Relaxed point defects in NdZnAsO (R-3m)

Each is one defect in a periodic cell, named by the atoms that it adds and removes. Nearby atoms may have rearranged, and its site needn't be the most stable one. Unless it was free, the lattice is the bulk crystal's, which may come from another functional.

O in place of one Zn atom (As14Nd14O15Zn13, charge -4), relaxed in r2SCAN:
56
Lattice="-10.045 -3.4797 0 -8.036 6.9594 0 -2.009 -1.1599 -10.8611" pbc="T T T"
O -12.046 -2.318 -9.96
O -14.043 1.179 -9.96
O -18.024 1.289 -9.956
O -12.09 4.629 -9.985
O -7.986 -2.325 -9.943
O -10.174 1.093 -9.926
O -5.897 1.074 -9.913
Nd -9.984 3.49 -9.481
Nd -10.026 -3.438 -9.367
Nd -3.956 -0.084 -9.419
Nd -16.161 -0.038 -9.443
Nd -12.1 -0.007 -9.382
Nd -8.055 0.148 -9.427
Nd -14.014 3.499 -9.435
As -9.912 5.712 -7.357
As -10.001 -1.206 -7.178
As -16.034 2.285 -7.186
As -11.971 2.305 -7.196
As -8.016 2.296 -7.179
As -13.986 -1.297 -7.103
As -5.911 -1.171 -7.128
Zn -7.989 -0.029 -6.264
Zn -13.992 3.442 -6.284
Zn -5.964 3.442 -6.291
Zn -10.106 -3.595 -6.159
Zn -12.008 -0.008 -6.249
Zn -9.987 3.596 -6.175
Zn -3.649 -0.245 -6.112
Zn -10.079 -1.199 -4.62
Zn -6.157 -1.185 -4.613
Zn -14.128 -1.064 -4.599
Zn -11.965 2.296 -4.625
Zn -8.044 2.298 -4.604
Zn -16.018 2.4 -4.617
O -3.003 -0.627 -4.161
As -9.958 -3.467 -3.683
As -12.09 -0.027 -3.67
As -8.11 0.005 -3.676
As -9.993 3.416 -3.685
As -13.972 3.477 -3.692
As -6.072 3.558 -3.686
As -4.464 0.256 -3.527
Nd -10.146 5.876 -1.91
Nd -10.056 -1.19 -1.496
Nd -16.099 2.226 -1.461
Nd -11.98 2.318 -1.507
Nd -6.065 -1.215 -1.439
Nd -7.995 2.405 -1.448
Nd -4.142 2.386 -1.402
O -2.002 1.173 -0.963
O -12.066 4.628 -0.972
O -8.222 4.771 -0.99
O -8.064 -2.303 -0.875
O -6.119 1.046 -0.905
O -10.045 1.118 -0.891
O -13.955 1.275 -0.939

O in place of one Zn atom (As14Nd14O15Zn13, charge -3, atomic moments summing to 0.5 μB), relaxed in r2SCAN:
56
Lattice="-10.045 -3.4797 0 -8.036 6.9594 0 -2.009 -1.1599 -10.8611" pbc="T T T"
O -12.047 -2.322 -9.967
O -18.039 1.229 -9.971
O -14.037 1.172 -9.957
O -12.083 4.637 -9.983
O -7.995 -2.307 -9.938
O -10.13 1.125 -9.943
O -5.945 1.118 -9.926
Nd -10.029 3.507 -9.464
Nd -10.034 -3.46 -9.363
Nd -3.973 -0.065 -9.41
Nd -16.108 -0.006 -9.41
Nd -12.074 -0.008 -9.377
Nd -8.049 0.09 -9.399
Nd -14.014 3.504 -9.428
As -9.923 5.718 -7.354
As -10.002 -1.209 -7.18
As -16.038 2.287 -7.189
As -11.981 2.311 -7.196
As -8.018 2.299 -7.187
As -13.989 -1.285 -7.117
As -5.919 -1.167 -7.132
Zn -12.012 -0.004 -6.252
Zn -7.993 -0.018 -6.256
Zn -14.002 3.448 -6.285
Zn -5.969 3.443 -6.274
Zn -10.11 -3.595 -6.159
Zn -9.989 3.595 -6.174
Zn -3.659 -0.242 -6.111
Zn -10.072 -1.199 -4.621
Zn -6.158 -1.19 -4.616
Zn -14.12 -1.068 -4.611
Zn -11.968 2.298 -4.627
Zn -8.036 2.301 -4.614
Zn -16.016 2.391 -4.621
O -2.999 -0.651 -4.145
As -9.953 -3.467 -3.682
As -12.084 -0.029 -3.675
As -8.104 0.004 -3.672
As -9.992 3.403 -3.68
As -13.973 3.478 -3.688
As -6.063 3.554 -3.679
As -4.46 0.251 -3.542
Nd -10.142 5.863 -1.928
Nd -10.057 -1.191 -1.503
Nd -16.098 2.27 -1.482
Nd -11.997 2.319 -1.511
Nd -8.032 2.374 -1.474
Nd -6.061 -1.196 -1.44
Nd -4.097 2.372 -1.422
O -2.02 1.183 -0.963
O -12.075 4.629 -0.965
O -8.168 4.73 -0.979
O -8.056 -2.32 -0.878
O -10.044 1.128 -0.889
O -6.095 1.098 -0.888
O -13.983 1.239 -0.916
